Relaxed crystal structures

Sn3Se3S (P21/m), relaxed in r2SCAN:
{"group": "P2_1/m", "cell": {"a": 9.183, "b": 3.949, "c": 10.683, "beta": 100.35}, "sites": [["Sn", "2e", 0.0663, 0.25, 0.2695], ["Sn", "2e", 0.6303, 0.25, 0.4466], ["Sn", "2e", 0.6563, 0.25, 0.9306], ["Se", "2e", 0.1511, 0.25, 0.999], ["Se", "2e", 0.1713, 0.25, 0.555], ["Se", "2e", 0.5515, 0.25, 0.1544], ["S", "2e", 0.7358, 0.25, 0.709]]}

Sn3Se3S (P21/m), relaxed in r2SCAN:
{"group": "P2_1/m", "cell": {"a": 13.544, "b": 3.924, "c": 8.132, "beta": 98.91}, "sites": [["Sn", "2e", 0.2486, 0.25, 0.0039], ["Sn", "2e", 0.5377, 0.25, 0.7206], ["Sn", "2e", 0.956, 0.25, 0.2789], ["Se", "2e", 0.6192, 0.25, 0.0516], ["Se", "2e", 0.8843, 0.25, 0.9446], ["Se", "2e", 0.3275, 0.25, 0.3261], ["S", "2e", 0.1715, 0.25, 0.6989]]}

Sn5Se7 (C2/m), relaxed in r2SCAN:
{"group": "C2/m", "cell": {"a": 13.429, "b": 4.021, "c": 12.658, "beta": 104.08}, "sites": [["Sn", "2a", 0, 0, 0], ["Sn", "4i", 0.1252, 0, 0.4409], ["Sn", "4i", 0.3389, 0, 0.1795], ["Se", "2d", 0, 0.5, 0.5], ["Se", "4i", 0.0121, 0, 0.7898], ["Se", "4i", 0.2704, 0, 0.6352], ["Se", "4i", 0.3546, 0, 0.9623]]}

Cu2CdSn3S8 (R-3m), relaxed in r2SCAN:
{"group": "R-3m", "cell": {"a": 7.421, "c": 19.288}, "sites": [["Cu", "6c", 0, 0, 0.4218], ["Cd", "3a", 0, 0, 0], ["Sn", "9d", 0.5, 0, 0.5], ["S", "6c", 0, 0, 0.2426], ["S", "18h", 0.1612, 0.8388, 0.0898]]}

Li2CdSn3S8 (R-3m), no spin, relaxed in r2SCAN:
{"group": "R-3m", "cell": {"a": 7.517, "c": 18.88}, "sites": [["Li", "6c", 0, 0, 0.3835], ["Cd", "3a", 0, 0, 0], ["Sn", "9d", 0.5, 0, 0.5], ["S", "6c", 0, 0, 0.2451], ["S", "18h", 0.158, 0.842, 0.0907]]}

Cu2CdSn3S8 (R-3m), no spin, relaxed in r2SCAN:
{"group": "R-3m", "cell": {"a": 7.421, "c": 19.287}, "sites": [["Cu", "6c", 0, 0, 0.4217], ["Cd", "3a", 0, 0, 0], ["Sn", "9d", 0.5, 0, 0.5], ["S", "6c", 0, 0, 0.2426], ["S", "18h", 0.1612, 0.8388, 0.0898]]}
